Relaxed point defects in InAl3As4 (P-43m)

Each is one defect in a periodic cell, named by the atoms that it adds and removes. Nearby atoms may have rearranged, and its site needn't be the most stable one. Unless it was free, the lattice is the bulk crystal's, which may come from another functional.

Cu in place of one Al atom (Al17As24CuIn6, charge +1, atomic moments summing to 0.6 μB), relaxed in r2SCAN:
48
Lattice="-5.7802 -5.7802 5.7802 -5.7802 5.7802 5.7802 -5.7802 0 -11.5604" pbc="T T T"
As -7.298 -1.471 -10.027
As -10.037 -1.503 -7.285
As -7.359 1.64 -7.32
In -5.744 0.094 -5.863
Al -8.6 -2.879 -5.827
In -11.603 -5.686 -5.713
In -11.571 -0.104 -5.723
Al -8.747 2.91 -5.74
As -7.237 -1.468 -4.341
As -10.095 1.468 -4.26
As -9.995 -4.144 -4.245
As -13.123 -1.627 -4.21
Cu -11.566 -2.941 -2.9
Al -14.475 -0.031 -2.854
Al -8.657 -0.032 -2.934
Al -2.894 -0.011 -2.893
Al -11.566 2.901 -2.893
Al -5.804 2.88 -2.901
As -10.013 -1.631 -1.573
As -7.232 -4.268 -1.506
As -4.266 -1.524 -1.511
As -13.035 1.469 -1.526
As -7.313 1.486 -1.528
As -10.049 4.307 -1.542
In -11.554 -0.102 -0.068
Al -8.616 -2.922 0.009
In -5.797 -0.014 -0.023
Al -8.681 2.892 -0.026
As -10.046 -4.258 1.504
As -13.09 -1.498 1.5
As -7.276 -1.51 1.508
As -10.048 1.458 1.456
As -4.34 1.511 1.502
As -7.3 4.259 1.507
Al -11.535 2.888 2.846
Al -5.771 -2.897 2.892
Al -8.677 -0.023 2.887
Al -14.419 0.05 2.898
Al -2.926 0.051 2.874
Al -5.821 2.885 2.931
As -7.306 -4.253 4.272
As -10.077 -1.516 4.264
As -7.304 1.454 4.324
As -4.336 4.31 4.331
Al -8.736 -2.92 5.769
In -11.549 -0.014 5.794
Al -8.669 2.891 5.804
As -10.04 1.488 7.304

Cu in place of one Al atom (Al17As24CuIn6, charge +3, atomic moments summing to 0.6 μB), relaxed in r2SCAN:
48
Lattice="-5.7802 -5.7802 5.7802 -5.7802 5.7802 5.7802 -5.7802 0 -11.5604" pbc="T T T"
As -7.306 -1.483 -10.025
As -7.384 1.63 -7.37
As -10.058 -1.517 -7.265
As -10.12 4.333 -7.211
In -5.707 0.103 -5.883
Al -8.598 -2.855 -5.81
In -11.634 -5.677 -5.687
In -11.566 -0.102 -5.708
Al -8.742 2.929 -5.748
As -7.227 -1.442 -4.35
As -10.092 1.485 -4.268
As -9.969 -4.145 -4.178
As -13.15 -1.619 -4.154
Al -8.623 0.007 -2.957
Cu -11.567 -2.935 -2.894
Al -2.89 -0.008 -2.892
Al -11.563 2.905 -2.889
Al -5.78 2.882 -2.898
Al -14.502 0.006 -2.824
As -9.976 -1.626 -1.625
As -7.213 -4.26 -1.516
As -4.258 -1.518 -1.52
As -13.036 1.488 -1.511
As -7.297 1.511 -1.524
As -10.034 4.296 -1.537
In -11.553 -0.1 -0.08
Al -8.596 -2.937 0.008
In -5.798 -0.03 -0.037
Al -8.665 2.892 -0.01
As -10.037 -4.247 1.499
As -13.062 -1.511 1.486
As -7.275 -1.502 1.502
As -10.03 1.452 1.454
As -4.35 1.519 1.519
As -7.296 4.267 1.522
Al -11.527 2.893 2.823
Al -5.786 -2.897 2.895
Al -14.38 0.002 2.92
Al -8.672 -0.035 2.89
Al -2.958 0.003 2.859
Al -5.827 2.891 2.957
As -7.308 -4.24 4.284
As -10.069 -1.508 4.272
As -7.313 1.447 4.333
Al -8.748 -2.931 5.775
In -11.54 -0.027 5.81
Al -8.676 2.887 5.795
As -10.049 1.512 7.308
